Relaxed point defects in Dy6PtCl10 (P-1)

Each is one defect in a periodic cell, named by the atoms that it adds and removes. Nearby atoms may have rearranged, and its site needn't be the most stable one. Unless it was free, the lattice is the bulk crystal's, which may come from another functional.

Dy in place of one Cl atom (Cl29Dy19Pt3, charge -2, atomic moments summing to 1.4 μB), loosely relaxed in r2SCAN+rVV10:
51
Lattice="-3.6737 4.8108 7.8954 5.924 -3.5308 7.9124 11.3175 8.3192 -0.0258" pbc="T T T"
Dy 2.114 0.351 1.729
Dy 10.382 7.033 2.176
Cl 1.255 2.927 2.362
Cl 4.59 1.085 2.927
Cl 9.003 5.79 4.245
Cl 5.704 3.808 5.012
Cl 9.197 1.869 5.597
Cl 2.156 1.787 5.683
Dy 11.41 6.2 5.727
Cl 6.565 10.147 5.725
Dy 4.359 6.093 5.831
Dy 1.147 4.21 6.326
Dy 8.21 4.255 6.28
Cl 10.053 8.492 6.353
Cl 3.154 8.499 6.512
Cl 5.832 0.167 6.685
Dy 4.309 2.516 7.042
Dy 11.367 2.566 7.001
Cl 6.763 6.543 7.219
Cl -0.142 6.611 7.196
Cl 13.817 6.559 7.265
Dy 8.777 10.802 7.282
Pt 10.294 4.863 7.824
Pt 3.264 4.827 7.88
Pt 5.913 -3.47 7.96
Cl -0.044 2.915 8.425
Cl 6.767 3.118 8.528
Cl 13.695 3.047 8.566
Dy 9.214 7.216 8.648
Dy 2.166 7.112 8.717
Dy 4.979 -1.22 8.987
Cl 10.406 1.194 9.205
Cl 3.401 1.15 9.266
Cl 7.441 9.294 9.312
Dy 12.388 5.414 9.388
Dy 5.322 5.423 9.465
Dy 9.186 3.599 9.883
Dy 2.112 3.547 9.953
Cl 11.432 7.839 10.136
Cl 4.311 7.788 10.151
Dy 9.87 10.197 10.599
Cl 7.851 5.863 10.718
Cl 14.765 5.82 10.835
Cl 4.363 3.912 11.538
Cl 11.378 3.917 11.497
Cl 8.096 2.26 12.139
Cl 1.044 2.197 12.225
Cl 9.053 8.559 12.805
Cl 4.61 0.308 12.887
Dy 3.376 2.556 13.842
Dy 11.507 8.954 14.348

Dy in place of one Cl atom (Cl29Dy19Pt3, charge -4, atomic moments summing to 2.7 μB), loosely relaxed in r2SCAN+rVV10:
51
Lattice="-3.6737 4.8108 7.8954 5.924 -3.5308 7.9124 11.3175 8.3192 -0.0258" pbc="T T T"
Dy 2.035 0.806 1.452
Dy 10.185 7.212 2.082
Cl 1.138 3.119 2.502
Cl 4.512 1.01 2.815
Cl 12.384 7.538 3.654
Cl 9.053 5.832 4.224
Cl 5.71 3.884 4.742
Cl -1.207 3.864 5.075
Cl 9.041 1.712 5.649
Cl 2.287 1.874 5.644
Dy 11.202 6.064 5.812
Dy 4.497 6.069 5.896
Cl 5.531 0.156 6.077
Dy 1.322 4.215 6.349
Cl 3.216 8.54 6.649
Cl 10.126 8.503 6.612
Dy 7.799 4.147 6.654
Dy 11.21 2.534 7.016
Dy 4.608 2.563 7.094
Dy 8.716 10.914 7.052
Cl 13.661 6.534 7.197
Cl -0.046 6.698 7.219
Cl 6.798 6.865 7.177
Dy 7.7 0.856 7.921
Pt 10.207 4.811 7.895
Pt 17.187 4.807 7.89
Pt 3.337 4.831 7.955
Cl -0.188 3.147 8.534
Dy 4.975 -0.99 8.637
Cl 13.695 3.1 8.57
Dy 9.056 7.05 8.775
Dy 2.463 7.131 8.891
Cl 3.137 1.084 9.105
Cl 10.286 1.05 9.235
Dy 5.649 5.187 9.33
Cl 7.876 9.59 9.335
Dy 12.261 5.392 9.463
Dy 8.892 3.543 9.883
Dy 2.254 3.514 9.959
Cl 4.675 7.725 10.148
Cl 11.25 7.753 10.174
Cl 14.779 5.945 10.757
Cl 7.819 5.926 10.996
Cl 4.485 3.75 11.524
Cl 11.329 3.926 11.55
Cl 1.124 2.143 12.129
Cl 8.113 2.344 12.28
Cl 8.968 8.647 12.907
Cl 12.46 6.69 13.561
Dy 3.353 2.712 13.875
Dy 11.456 9.083 14.249

Dy in place of one Cl atom (Cl29Dy19Pt3, charge +3, atomic moments summing to 0.8 μB), loosely relaxed in r2SCAN+rVV10:
51
Lattice="-3.6737 4.8108 7.8954 5.924 -3.5308 7.9124 11.3175 8.3192 -0.0258" pbc="T T T"
Dy 2.107 0.483 1.609
Dy 10.203 6.907 1.936
Cl 1.059 2.926 2.386
Cl 4.642 0.972 2.885
Cl 8.843 9.152 2.916
Cl 12.401 7.257 3.562
Cl 5.471 7.39 3.576
Cl 9.113 5.749 4.246
Cl 5.687 3.855 4.752
Cl 9.077 1.809 5.601
Cl 1.914 1.855 5.566
Dy 4.451 6.144 5.779
Dy 11.294 6.104 5.829
Dy 8.078 4.192 6.272
Dy 1.209 4.301 6.373
Cl 3.126 8.428 6.5
Dy 4.225 2.473 6.568
Cl 10.204 8.518 6.589
Dy 11.286 2.457 6.901
Dy 8.721 10.892 6.85
Cl 6.835 6.642 7.055
Cl 6.097 0.546 7.289
Cl 13.72 6.545 7.28
Cl -0.108 6.571 7.38
Pt 3.433 4.74 7.82
Pt 10.222 4.826 7.822
Cl 13.737 3.074 8.392
Cl -0.152 3.077 8.536
Dy 2.412 7.101 8.813
Dy 9.252 7.208 8.801
Dy 4.726 -1.39 8.878
Cl 7.701 9.443 8.983
Cl 10.473 1.158 9.172
Cl 3.437 1.08 9.256
Dy 5.629 5.427 9.281
Dy 12.334 5.344 9.46
Dy 9.153 3.602 9.831
Dy 6.014 1.891 9.923
Dy 2.29 3.502 9.886
Cl 4.576 7.756 10.11
Cl 11.465 7.785 10.099
Cl 7.939 5.935 10.808
Cl 4.648 3.758 11.426
Cl 7.93 2.263 12.056
Cl 1.19 2.556 12.282
Cl 4.722 0.55 12.774
Cl 9.004 8.682 12.881
Cl 12.482 6.738 13.403
Dy 3.398 2.76 13.884
Dy 11.517 9.084 14.113
Pt 2.277 1.3 15.786

Dy in place of one Cl atom (Cl29Dy19Pt3, charge +1, atomic moments summing to 0.7 μB), loosely relaxed in r2SCAN+rVV10:
51
Lattice="-3.6737 4.8108 7.8954 5.924 -3.5308 7.9124 11.3175 8.3192 -0.0258" pbc="T T T"
Cl 4.603 4.636 1.314
Dy 2.106 0.54 1.627
Dy 10.237 6.975 1.971
Cl 1.188 3.029 2.298
Cl 4.66 0.948 2.912
Cl 8.819 9.201 2.91
Cl 12.483 7.249 3.574
Cl 9.101 5.766 4.21
Cl 5.708 3.916 4.735
Cl 1.906 1.888 5.509
Cl 9.092 1.737 5.671
Dy 11.278 6.065 5.808
Dy 4.421 6.171 5.768
Dy 8.106 4.129 6.368
Dy 1.198 4.321 6.379
Dy 4.242 2.523 6.511
Cl 10.167 8.513 6.529
Cl 3.202 8.466 6.58
Dy 8.734 10.907 6.908
Dy 11.283 2.486 6.958
Cl 6.004 0.461 7.112
Cl 6.827 6.637 7.055
Cl 13.738 6.543 7.252
Cl -0.109 6.593 7.38
Pt 3.424 4.743 7.806
Pt 10.213 4.789 7.845
Pt 5.969 -3.486 7.915
Cl 13.757 3.086 8.445
Cl -0.161 3.089 8.532
Dy 9.238 7.133 8.747
Dy 2.446 7.081 8.846
Dy 4.799 -1.308 8.937
Cl 7.751 9.467 9.047
Cl 3.334 1.074 9.08
Dy 5.663 5.334 9.251
Dy 12.292 5.35 9.403
Dy 5.911 1.921 9.808
Dy 9.054 3.527 9.843
Dy 2.315 3.47 9.865
Cl 11.424 7.786 10.082
Cl 4.604 7.664 10.182
Cl 7.908 5.934 10.815
Cl 4.599 3.77 11.428
Cl 11.338 3.902 11.492
Cl 7.917 2.286 12.121
Cl 1.197 2.479 12.25
Cl 4.702 0.529 12.799
Cl 9.049 8.645 12.897
Cl 12.5 6.766 13.436
Dy 3.378 2.764 13.893
Dy 11.524 9.115 14.18

Dy in place of one Cl atom (Cl29Dy19Pt3, charge -1, atomic moments summing to 2.1 μB), loosely relaxed in r2SCAN+rVV10:
51
Lattice="-3.6737 4.8108 7.8954 5.924 -3.5308 7.9124 11.3175 8.3192 -0.0258" pbc="T T T"
Pt 0.005 0.017 0.1
Dy 2.085 0.431 1.772
Dy 10.305 7.024 2.199
Cl 1.189 2.952 2.388
Cl 4.6 1.054 2.905
Cl 8.951 5.824 4.275
Cl -1.294 3.82 5.044
Cl 5.718 3.808 4.999
Cl 9.184 1.851 5.602
Cl 2.189 1.789 5.666
Dy 11.391 6.192 5.713
Cl 6.541 10.141 5.733
Dy 4.404 6.11 5.835
Dy 1.228 4.23 6.266
Dy 8.207 4.239 6.283
Cl 10.084 8.5 6.363
Cl 3.163 8.5 6.514
Cl 5.823 0.138 6.679
Dy 4.344 2.512 7.028
Dy 11.348 2.557 6.991
Cl 6.777 6.541 7.232
Cl -0.14 6.553 7.231
Dy 8.745 10.774 7.228
Cl 13.821 6.554 7.254
Pt 10.296 4.868 7.817
Pt 3.295 4.823 7.878
Cl -0.049 3.006 8.426
Cl 6.776 3.101 8.525
Cl 13.68 3.048 8.561
Dy 9.212 7.219 8.647
Dy 2.198 7.12 8.714
Dy 4.94 -1.235 8.967
Cl 10.398 1.183 9.19
Cl 3.419 1.147 9.257
Cl 7.374 9.296 9.282
Dy 12.38 5.423 9.386
Dy 5.357 5.417 9.475
Dy 2.185 3.553 9.938
Dy 9.191 3.597 9.875
Cl 11.423 7.86 10.121
Cl 4.33 7.773 10.154
Dy 9.78 10.2 10.557
Cl 7.864 5.866 10.725
Cl 14.749 5.825 10.842
Cl 11.382 3.916 11.485
Cl 4.376 3.881 11.556
Cl 8.126 2.277 12.138
Cl 1.007 2.201 12.2
Cl 9.094 8.589 12.809
Dy 3.366 2.544 13.879
Dy 11.512 8.961 14.371

Dy in place of one Cl atom (Cl29Dy19Pt3, charge -3, atomic moments summing to 0.7 μB), loosely relaxed in r2SCAN+rVV10:
51
Lattice="-3.6737 4.8108 7.8954 5.924 -3.5308 7.9124 11.3175 8.3192 -0.0258" pbc="T T T"
Cl 4.509 4.48 1.423
Dy 2.042 0.995 1.462
Dy 10.171 7.294 2.07
Cl 4.59 0.912 2.739
Cl 0.901 3.131 2.674
Cl 5.571 7.543 3.666
Cl 12.335 7.485 3.672
Cl 9.006 5.779 4.204
Cl 2.31 5.754 4.28
Cl 5.753 3.912 4.707
Cl 2.234 1.897 5.477
Cl 6.583 10.262 5.692
Dy 11.184 6.021 5.774
Cl 5.078 -0.044 5.922
Dy 4.517 6.077 5.857
Cl 8.899 1.547 6.061
Dy 1.333 4.193 6.351
Dy 7.932 4.171 6.423
Cl 10.092 8.511 6.547
Cl 3.251 8.509 6.634
Dy 4.552 2.446 6.935
Dy 11.207 2.477 7.142
Cl 13.586 6.467 7.093
Dy 8.743 11.032 7.081
Cl 0.078 6.536 7.186
Cl 6.817 6.742 7.175
Pt 5.883 -3.385 7.944
Pt 3.461 4.742 7.88
Pt 10.147 4.813 7.891
Cl -0.178 3.168 8.513
Dy 4.997 -0.803 8.585
Dy 7.538 1.446 8.572
Cl 13.694 3.128 8.551
Dy 9.083 7.156 8.706
Cl 2.841 0.945 8.84
Dy 2.525 7.017 8.862
Cl 7.812 9.61 9.28
Dy 5.714 4.943 9.356
Dy 12.293 5.476 9.375
Dy 2.329 3.379 9.863
Dy 9.131 3.764 10.103
Cl 4.697 7.493 10.234
Cl 11.206 7.774 10.162
Cl 14.704 5.97 10.745
Cl 7.815 6.025 10.914
Cl 4.427 3.859 11.56
Cl 1.337 1.972 12.063
Cl 4.689 0.458 13.033
Cl 8.953 8.539 13.012
Dy 3.392 2.918 13.957
Dy 11.526 9.138 14.211

Pt in place of one Dy atom (Cl30Dy17Pt4, charge +1), relaxed in r2SCAN+rVV10:
51
Lattice="-3.6737 4.8108 7.8954 5.924 -3.5308 7.9124 11.3175 8.3192 -0.0258" pbc="T T T"
Dy 10.159 6.794 1.981
Cl 1.277 2.463 2.132
Cl 8.975 9.201 2.806
Cl 4.576 0.91 2.954
Cl 5.423 7.426 3.619
Cl 12.172 7.506 3.551
Cl 9.103 5.962 4.352
Cl 5.686 3.869 5.002
Cl 2.254 1.689 5.538
Cl 9.127 2.006 5.574
Dy 4.295 6.125 5.862
Dy 1.122 4.018 6.04
Dy 11.346 6.355 5.96
Cl 6.358 10.067 6.023
Dy 8.147 4.353 6.309
Cl 5.81 -0.079 6.603
Cl 10.274 8.663 6.791
Dy 4.352 2.434 6.932
Pt -1.458 3.562 6.94
Dy 11.275 2.586 6.979
Cl 13.869 6.428 7.285
Cl 6.669 6.576 7.265
Pt 3.141 4.72 7.83
Pt 7.631 12.944 7.805
Pt 10.251 4.945 7.895
Cl 6.725 3.122 8.464
Cl 13.724 3.092 8.473
Dy 2.056 7.062 8.732
Dy 4.961 -1.365 8.787
Dy 9.23 7.33 8.844
Cl 3.379 0.975 9.032
Cl 10.476 1.268 9.239
Dy -1.201 4.927 9.25
Dy 5.259 5.42 9.399
Dy 12.349 5.42 9.522
Cl 7.414 9.222 9.588
Cl -0.338 2.489 9.744
Dy 2.155 3.333 9.902
Dy 9.152 3.601 9.867
Cl 4.199 7.743 10.113
Cl 11.261 7.571 10.545
Cl 7.744 5.798 10.722
Cl 4.167 4.212 11.547
Cl 5.229 1.047 11.879
Cl 8.245 2.195 12.044
Cl 1.581 1.874 12.23
Cl 8.996 8.805 12.948
Dy 3.778 2.381 13.604
Dy 11.489 8.866 14.054
Cl 8.917 4.921 14.451
Cl 5.598 3.462 15.255

Pt in place of one Dy atom (Cl30Dy17Pt4, charge +3), loosely relaxed in r2SCAN+rVV10:
51
Lattice="-3.6737 4.8108 7.8954 5.924 -3.5308 7.9124 11.3175 8.3192 -0.0258" pbc="T T T"
Pt 0.005 0.058 0.141
Cl 4.614 4.63 1.29
Dy 2.12 0.481 1.968
Dy 10.132 6.941 2.278
Cl 1.256 2.902 2.431
Cl 4.678 0.897 2.925
Cl 12.293 7.297 3.776
Cl 8.658 5.747 4.166
Cl 5.674 3.719 4.955
Cl 9.354 1.773 5.404
Cl 2.131 1.745 5.668
Dy 4.431 6.086 5.784
Dy 8.154 4.018 6.029
Cl 9.708 8.819 6.233
Dy 1.212 4.162 6.265
Cl 3.203 8.426 6.568
Cl 6.008 0.156 6.742
Dy 11.417 2.38 6.927
Dy 4.321 2.418 6.956
Pt 11.458 6.664 7.027
Cl 6.902 6.385 7.146
Dy 8.574 11.018 7.082
Cl -0.123 6.504 7.312
Cl 14.204 6.715 7.289
Pt 10.179 4.598 7.688
Pt 3.327 4.749 7.816
Cl 6.786 3.026 8.374
Dy 9.284 7.347 8.407
Cl 13.629 3.262 8.495
Cl -0.269 3.112 8.575
Dy 2.261 7.016 8.745
Dy 5.037 -1.264 8.912
Cl 7.684 9.509 9.192
Cl 3.589 1.097 9.275
Dy 12.435 5.721 9.326
Dy 5.423 5.362 9.4
Dy 9.118 3.328 9.81
Dy 2.267 3.414 9.864
Cl 4.416 7.679 10.133
Cl 8.03 5.749 10.396
Cl 11.056 7.69 10.36
Cl 14.795 5.796 10.766
Cl 11.213 4.011 11.321
Cl 4.457 3.851 11.471
Cl 8.114 2.194 12.131
Cl 1.252 2.283 12.203
Cl 4.585 0.397 12.985
Cl 9.016 8.481 12.966
Cl 12.399 6.838 13.551
Dy 3.464 2.704 13.804
Dy 11.359 9.153 14.132

Pt in place of one Dy atom (Cl30Dy17Pt4, charge -1, atomic moments summing to 1.5 μB), loosely relaxed in r2SCAN+rVV10:
51
Lattice="-3.6737 4.8108 7.8954 5.924 -3.5308 7.9124 11.3175 8.3192 -0.0258" pbc="T T T"
Pt 11.308 8.26 0.275
Dy 2.098 0.622 1.805
Dy 10.481 6.955 2.609
Cl 4.64 1.057 2.968
Cl 8.868 9.396 3.06
Cl 7.972 6.295 3.589
Cl 12.811 7.356 3.803
Cl 5.725 3.89 5.003
Cl -1.284 3.834 5.191
Pt 10.904 5.114 5.174
Cl 2.245 1.931 5.633
Cl 8.911 1.946 5.618
Dy 8.422 4.602 5.641
Dy 4.408 6.174 5.881
Cl 6.622 10.069 5.868
Dy 1.25 4.277 6.342
Dy 11.35 2.655 6.405
Cl 10.03 8.532 6.649
Cl 5.725 0.092 6.701
Dy 4.397 2.561 7.055
Cl 6.876 6.52 7.243
Dy 8.723 10.827 7.255
Cl 13.852 6.407 7.423
Cl -0.197 6.539 7.382
Pt 10.342 4.893 7.797
Pt 3.313 4.865 7.921
Cl 13.494 2.911 8.212
Cl -0.121 3.118 8.612
Cl 6.705 3.07 8.595
Dy 2.257 7.167 8.79
Dy 9.399 7.188 8.79
Cl 10.373 1.251 8.911
Dy 4.786 -1.316 8.966
Cl 3.48 1.193 9.262
Dy 12.484 5.154 9.435
Cl 7.856 9.369 9.442
Dy 5.378 5.405 9.493
Dy 9.118 3.483 9.671
Dy 2.245 3.546 9.982
Cl 11.686 7.639 9.979
Cl 7.032 -0.49 10.204
Cl 4.442 7.815 10.178
Cl 7.89 5.767 10.665
Cl 10.959 4.202 11.489
Cl 4.405 3.879 11.63
Cl 8.172 2.205 12.125
Cl 1.235 2.129 12.27
Cl 9.633 8.055 12.597
Dy 3.287 2.541 13.991
Cl 8.897 4.918 14.378
Dy 11.519 8.945 14.382

Pt in place of one Dy atom (Cl30Dy17Pt4, charge -3), loosely relaxed in r2SCAN+rVV10:
51
Lattice="-3.6737 4.8108 7.8954 5.924 -3.5308 7.9124 11.3175 8.3192 -0.0258" pbc="T T T"
Dy 10.307 6.866 1.977
Cl 1.502 2.738 2.058
Cl 9.001 9.245 2.79
Cl 4.513 0.949 2.982
Cl 5.511 7.271 3.572
Cl 12.3 7.495 3.691
Cl 9.033 5.974 4.367
Cl 5.712 3.857 5.037
Cl 2.153 1.826 5.521
Cl 9.164 1.991 5.589
Cl 6.144 9.86 5.743
Dy 4.322 6.132 5.903
Dy 11.355 6.272 5.943
Dy 1.016 4.174 6.113
Dy 8.186 4.341 6.353
Cl 5.769 0.124 6.578
Cl 10.252 8.575 6.762
Pt -1.464 3.499 6.885
Dy 4.242 2.48 6.969
Dy 11.326 2.61 7.011
Cl 13.887 6.4 7.279
Cl 6.702 6.554 7.333
Pt 3.142 4.76 7.853
Pt 10.261 4.898 7.926
Pt 7.644 13.042 7.853
Cl 13.723 3.023 8.538
Cl 6.717 3.121 8.519
Dy 2.02 7.018 8.733
Dy 5.144 -1.318 8.79
Dy 9.248 7.247 8.842
Cl 3.29 1.02 9.055
Cl 10.429 1.202 9.218
Dy -1.314 5.017 9.165
Dy 5.201 5.376 9.444
Dy 12.389 5.364 9.473
Cl -0.403 2.515 9.672
Cl 7.483 9.193 9.684
Dy 2.073 3.384 9.904
Dy 9.174 3.562 9.905
Cl 4.18 7.751 10.132
Cl 11.356 7.59 10.407
Cl 7.745 5.766 10.762
Cl 4.078 4.233 11.618
Cl 5.238 1.061 11.807
Cl 8.221 2.29 12.108
Cl 1.458 1.85 12.162
Cl 9.035 8.747 12.966
Dy 3.622 2.284 13.634
Dy 11.635 8.74 14.157
Cl 8.925 4.94 14.47
Cl 5.736 3.388 15.012

Pt in place of one Dy atom (Cl30Dy17Pt4, charge -2, atomic moments summing to 0.8 μB), loosely relaxed in r2SCAN+rVV10:
51
Lattice="-3.6737 4.8108 7.8954 5.924 -3.5308 7.9124 11.3175 8.3192 -0.0258" pbc="T T T"
Cl 1.437 2.665 2.044
Dy 10.292 6.877 2.006
Cl 8.993 9.25 2.803
Cl 4.516 0.929 2.974
Cl 5.49 7.305 3.595
Cl 12.292 7.505 3.68
Cl 9.049 5.992 4.359
Cl 5.715 3.863 5.028
Cl 2.155 1.828 5.52
Cl 9.161 2 5.584
Cl 6.228 9.936 5.818
Dy 4.314 6.13 5.895
Dy 11.348 6.305 5.956
Dy 1.05 4.178 6.13
Dy 8.188 4.353 6.348
Cl 5.778 0.059 6.581
Cl 3.012 8.47 6.563
Cl 10.229 8.605 6.772
Dy 4.263 2.476 6.946
Pt -1.461 3.507 6.908
Dy 11.311 2.609 7.002
Cl 13.882 6.414 7.285
Cl 6.693 6.561 7.325
Pt 7.634 13.027 7.843
Pt 3.155 4.752 7.861
Pt 10.267 4.905 7.918
Cl 6.718 3.113 8.499
Cl 13.756 3.062 8.513
Dy 2.037 7.025 8.74
Dy 5.071 -1.337 8.777
Dy 9.229 7.245 8.843
Cl 3.315 1 9.032
Cl 10.429 1.206 9.209
Dy -1.31 4.97 9.213
Dy 5.223 5.372 9.441
Dy 12.366 5.377 9.493
Cl 7.471 9.232 9.633
Cl -0.378 2.514 9.691
Dy 2.111 3.37 9.909
Dy 9.17 3.57 9.897
Cl 4.19 7.737 10.13
Cl 11.314 7.584 10.441
Cl 7.741 5.765 10.768
Cl 4.096 4.225 11.62
Cl 5.221 1.04 11.83
Cl 1.509 1.779 12.12
Cl 8.219 2.269 12.093
Cl 9.027 8.778 12.952
Dy 3.635 2.276 13.608
Dy 11.594 8.8 14.108
Cl 5.711 3.352 15.045

Pt in place of one Dy atom (Cl30Dy17Pt4, charge -4, atomic moments summing to 0.7 μB), loosely relaxed in r2SCAN+rVV10:
51
Lattice="-3.6737 4.8108 7.8954 5.924 -3.5308 7.9124 11.3175 8.3192 -0.0258" pbc="T T T"
Cl 1.521 2.749 2.036
Dy 10.297 6.877 1.968
Cl 8.973 9.276 2.806
Cl 4.512 0.944 2.976
Cl 5.536 7.274 3.556
Cl 12.268 7.532 3.701
Cl 9.011 5.963 4.369
Cl 5.725 3.874 5.035
Cl 2.223 1.804 5.499
Cl 9.172 1.99 5.589
Cl 6.062 9.842 5.756
Dy 4.352 6.154 5.917
Dy 11.339 6.274 5.926
Dy 1.059 4.155 6.043
Dy 8.185 4.333 6.363
Cl 5.788 0.167 6.598
Cl 10.217 8.566 6.756
Pt -1.383 3.52 6.939
Dy 4.268 2.491 6.981
Dy 11.344 2.614 7.01
Cl 13.846 6.431 7.254
Cl 6.719 6.556 7.36
Pt 3.171 4.763 7.849
Pt 10.265 4.897 7.918
Pt 7.608 13.053 7.867
Cl 13.707 3.031 8.533
Cl 6.73 3.126 8.54
Dy 1.999 6.995 8.706
Dy 5.133 -1.287 8.799
Dy 9.239 7.242 8.838
Cl 3.253 1.029 9.038
Cl 10.443 1.205 9.225
Dy -1.341 4.997 9.166
Dy 5.196 5.379 9.478
Dy 12.402 5.372 9.453
Cl 7.46 9.165 9.713
Cl -0.446 2.495 9.755
Dy 2.035 3.388 9.879
Dy 9.193 3.563 9.901
Cl 4.149 7.748 10.141
Cl 11.344 7.574 10.408
Cl 7.765 5.759 10.777
Cl 4.051 4.205 11.614
Cl 5.275 1.052 11.757
Cl 1.506 1.792 12.136
Cl 8.261 2.314 12.104
Cl 9.02 8.751 12.947
Dy 3.641 2.196 13.67
Dy 11.639 8.761 14.161
Cl 8.906 4.939 14.466
Cl 5.741 3.406 14.988

Pt in place of one Cl atom (Cl29Dy18Pt4, charge -1), relaxed in r2SCAN+rVV10:
51
Lattice="-3.6737 4.8108 7.8954 5.924 -3.5308 7.9124 11.3175 8.3192 -0.0258" pbc="T T T"
Cl 4.541 4.611 1.331
Dy 2.07 0.635 1.613
Dy 10.208 7.068 2.025
Cl 4.589 0.938 2.903
Cl 5.464 7.421 3.63
Cl 12.438 7.361 3.626
Cl 9.092 5.795 4.226
Cl 5.664 3.926 4.815
Cl -1.223 3.818 5.022
Cl 2.18 1.911 5.514
Cl 9.146 1.802 5.583
Cl 6.547 10.173 5.642
Dy 11.247 6.057 5.838
Dy 4.423 6.158 5.862
Dy 1.26 4.255 6.347
Cl 5.628 0.064 6.413
Dy 8.029 4.093 6.459
Cl 10.147 8.497 6.585
Cl 3.252 8.526 6.664
Dy 4.437 2.56 6.949
Dy 11.254 2.475 6.998
Dy 8.705 10.871 7.025
Cl 13.716 6.493 7.224
Cl 6.808 6.641 7.217
Cl -0.15 6.557 7.311
Pt 5.927 -3.488 7.938
Pt 3.339 4.812 7.889
Pt 10.218 4.783 7.889
Pt 6.771 2.815 8.512
Cl -0.185 3.1 8.542
Cl 13.728 3.082 8.524
Dy 4.85 -1.177 8.76
Dy 9.161 7.083 8.78
Dy 2.425 7.098 8.898
Cl 3.238 1.072 9.067
Cl 7.793 9.492 9.23
Dy 5.56 5.146 9.381
Dy 12.287 5.36 9.439
Dy 2.259 3.477 9.912
Dy 9.067 3.468 9.892
Cl 7.028 -0.48 10.108
Cl 4.629 7.679 10.159
Cl 11.334 7.746 10.155
Cl 14.771 5.833 10.75
Cl 7.912 5.848 10.882
Cl 4.431 3.801 11.542
Cl 1.182 2.149 12.143
Cl 8.076 2.339 12.261
Cl 9.009 8.622 12.917
Dy 3.377 2.586 13.802
Dy 11.506 9.031 14.22

Pt in place of one Cl atom (Cl29Dy18Pt4, charge -3), loosely relaxed in r2SCAN+rVV10:
51
Lattice="-3.6737 4.8108 7.8954 5.924 -3.5308 7.9124 11.3175 8.3192 -0.0258" pbc="T T T"
Cl 4.619 4.582 1.337
Dy 2.183 0.639 1.608
Dy 10.217 7.352 2.086
Cl 1.431 2.938 2.594
Cl 4.672 0.863 2.885
Cl 12.5 7.384 3.63
Cl 9.105 5.841 4.133
Cl 5.704 3.859 4.795
Cl 9.248 1.662 5.66
Cl 2.033 1.767 5.683
Dy 4.432 6.086 5.825
Dy 11.215 6.052 5.803
Cl 5.436 0.002 6.134
Dy 1.269 4.212 6.311
Dy 8.004 3.922 6.491
Cl 9.989 8.503 6.528
Cl 3.366 8.515 6.713
Dy 4.416 2.434 6.935
Dy 11.334 2.494 7.029
Cl 6.78 6.61 7.149
Dy 8.668 10.987 7.092
Cl 13.586 6.524 7.152
Cl -0.046 6.567 7.313
Pt 3.336 4.747 7.847
Pt 10.209 4.761 7.852
Pt 5.981 -3.301 7.986
Pt 6.581 2.529 8.513
Cl -0.19 3.085 8.53
Cl 13.766 3.182 8.577
Dy 9.05 7.018 8.698
Dy 5.269 -0.633 8.874
Dy 2.492 7.039 8.88
Cl 2.943 0.886 8.967
Cl 7.774 9.593 9.239
Dy 5.6 4.966 9.307
Dy 12.233 5.426 9.437
Dy 8.902 3.352 9.747
Dy 2.327 3.352 9.867
Cl 4.658 7.535 10.224
Cl 11.147 7.739 10.177
Cl 14.772 6.075 10.687
Cl 7.861 5.78 10.843
Cl 11.347 3.951 11.536
Cl 4.402 3.879 11.563
Cl 1.27 2.029 12.098
Cl 8.047 2.405 12.274
Cl 4.663 0.348 12.933
Cl 9.061 8.619 12.934
Cl 12.428 6.821 13.617
Dy 3.412 2.7 13.827
Dy 11.516 9.247 14.317

Pt in place of one Cl atom (Cl29Dy18Pt4, charge -2, atomic moments summing to 0.6 μB), loosely relaxed in r2SCAN+rVV10:
51
Lattice="-3.6737 4.8108 7.8954 5.924 -3.5308 7.9124 11.3175 8.3192 -0.0258" pbc="T T T"
Cl 4.609 4.601 1.349
Dy 2.147 0.627 1.607
Dy 10.204 7.253 2.066
Cl 1.308 2.967 2.46
Cl 4.636 0.895 2.891
Cl 12.472 7.38 3.623
Cl 9.099 5.808 4.171
Cl 5.686 3.878 4.825
Cl -1.237 3.839 5.045
Cl 2.102 1.818 5.617
Cl 9.206 1.695 5.653
Dy 4.423 6.111 5.838
Dy 11.224 6.056 5.812
Cl 5.464 -0.002 6.164
Dy 1.276 4.224 6.331
Dy 8.002 3.956 6.525
Cl 10.021 8.498 6.528
Cl 3.335 8.523 6.709
Dy 4.424 2.468 6.947
Dy 11.303 2.49 7.023
Dy 8.668 10.934 7.072
Cl 13.638 6.527 7.18
Cl 6.786 6.599 7.176
Cl -0.083 6.556 7.311
Pt 3.35 4.77 7.868
Pt 10.212 4.778 7.866
Pt 5.96 -3.368 7.97
Pt 6.661 2.645 8.546
Cl -0.188 3.088 8.535
Cl 13.753 3.169 8.56
Dy 9.083 7.055 8.722
Dy 5.13 -0.859 8.797
Dy 2.468 7.06 8.887
Cl 3.038 0.976 8.992
Cl 7.753 9.559 9.23
Dy 5.587 5.057 9.35
Dy 12.251 5.431 9.43
Dy 8.998 3.422 9.827
Dy 2.291 3.419 9.886
Cl 11.205 7.769 10.144
Cl 4.641 7.573 10.222
Cl 14.792 6.028 10.666
Cl 7.884 5.828 10.857
Cl 4.455 3.761 11.524
Cl 11.34 3.951 11.538
Cl 1.267 2.036 12.097
Cl 8.052 2.375 12.271
Cl 9.044 8.627 12.941
Cl 12.435 6.773 13.585
Dy 3.41 2.643 13.812
Dy 11.509 9.186 14.278
